Relaxed structures: Ru(0001) on SnO2(101) (rutile structure)

The metal film is strained to fit the substrate, and the learned potential PET-MAD placed it. DFT then relaxed the substrate's upper half and the film's two nearest planes, with the rest of the film rigid.

The substrate's slab alone (48 O and 24 Sn atoms), relaxed in r2SCAN+rVV10:
72
Lattice="-5.7226 4.746 0 -5.7226 -9.4919 0 0 0 28.8644" pbc="T T F"
O -4.739 -6.239 5.5
O -7.601 -5.627 5.5
O -4.739 -1.494 5.5
O -7.601 -0.881 5.5
O -1.878 -0.881 5.5
O -4.739 3.252 5.5
Sn -6.362 -6.936 6.372
Sn -9.223 -4.93 6.372
Sn -3.501 -4.93 6.372
Sn -6.362 -2.191 6.372
Sn -3.501 -0.184 6.372
Sn -6.362 2.555 6.372
O -5.211 -8.584 7.063
O -5.211 -3.838 7.063
O -8.072 -3.282 7.063
O -2.349 -3.282 7.063
O -5.211 0.908 7.063
O -2.35 1.464 7.063
O -6.555 -6.2 8.25
O -9.416 -5.666 8.251
O -3.694 -5.666 8.251
O -6.555 -1.454 8.25
O -3.694 -0.92 8.251
O -6.555 3.292 8.25
Sn -8.227 -7.165 8.975
Sn -11.088 -4.701 8.975
Sn -5.366 -4.701 8.975
Sn -8.227 -2.419 8.975
Sn -2.504 -2.419 8.975
Sn -5.366 0.045 8.975
O -7.017 -3.824 9.797
O -9.879 -3.295 9.797
O -4.156 -3.295 9.797
O -7.017 0.922 9.797
O -1.295 0.922 9.797
O -4.156 1.451 9.797
O -8.321 -6.223 10.83
O -5.46 -5.642 10.83
O -8.321 -1.477 10.83
O -2.599 -1.477 10.83
O -5.46 -0.896 10.83
O -5.46 3.85 10.83
Sn -4.271 -7.073 11.647
Sn -7.133 -4.792 11.647
Sn -4.271 -2.327 11.647
Sn -7.133 -0.046 11.647
Sn -1.41 -0.046 11.647
Sn -4.271 2.419 11.647
O -5.95 -8.029 12.368
O -8.811 -3.835 12.368
O -3.089 -3.835 12.368
O -5.95 -3.283 12.368
O -3.089 0.911 12.368
O -5.95 1.463 12.368
O -4.424 -6.214 13.56
O -7.285 -5.651 13.56
O -4.424 -1.468 13.56
O -7.285 -0.905 13.56
O -1.563 -0.905 13.56
O -4.424 3.278 13.56
Sn -6.139 -7.301 14.249
Sn -9 -4.563 14.249
Sn -3.277 -4.563 14.249
Sn -6.139 -2.556 14.249
Sn -3.277 0.183 14.249
Sn -6.139 2.19 14.249
O -10.625 -3.868 15.12
O -4.902 -3.868 15.12
O -7.763 -3.251 15.12
O -2.041 -3.251 15.12
O -4.902 0.878 15.12
O -2.041 1.495 15.12

The strained film alone (52 Ru atoms), relaxed in r2SCAN+rVV10:
52
Lattice="-5.7226 4.746 0 -5.7226 -9.4919 0 0 0 28.8644" pbc="T T F"
Ru -5.733 -9.231 17.419
Ru -6.173 -6.676 17.419
Ru -8.814 -5.581 17.419
Ru -3.972 -5.216 17.419
Ru -6.613 -4.12 17.419
Ru -9.255 -3.025 17.419
Ru -4.412 -2.66 17.419
Ru -7.054 -1.565 17.419
Ru -2.211 -1.2 17.419
Ru -4.853 -0.105 17.419
Ru -7.494 0.991 17.419
Ru -2.652 1.356 17.419
Ru -5.293 2.451 17.419
Ru -5.115 -7.851 19.474
Ru -7.756 -6.755 19.474
Ru -5.555 -5.295 19.474
Ru -8.196 -4.2 19.474
Ru -3.354 -3.835 19.474
Ru -5.995 -2.74 19.474
Ru -8.636 -1.644 19.474
Ru -3.794 -1.279 19.474
Ru -6.435 -0.184 19.474
Ru -1.593 0.181 19.474
Ru -4.234 1.276 19.474
Ru -6.876 2.372 19.474
Ru -4.675 3.832 19.474
Ru -5.738 -9.248 21.602
Ru -6.178 -6.693 21.602
Ru -8.819 -5.598 21.602
Ru -3.977 -5.233 21.602
Ru -6.618 -4.137 21.602
Ru -9.259 -3.042 21.602
Ru -4.417 -2.677 21.602
Ru -7.058 -1.582 21.602
Ru -2.216 -1.217 21.602
Ru -4.857 -0.122 21.602
Ru -7.499 0.974 21.602
Ru -2.656 1.339 21.602
Ru -5.298 2.434 21.602
Ru -5.151 -7.91 23.73
Ru -7.792 -6.815 23.73
Ru -5.591 -5.354 23.73
Ru -8.232 -4.259 23.73
Ru -3.39 -3.894 23.73
Ru -6.031 -2.799 23.73
Ru -8.672 -1.704 23.73
Ru -3.83 -1.339 23.73
Ru -6.471 -0.243 23.73
Ru -1.629 0.122 23.73
Ru -4.27 1.217 23.73
Ru -6.912 2.312 23.73
Ru -4.711 3.772 23.73
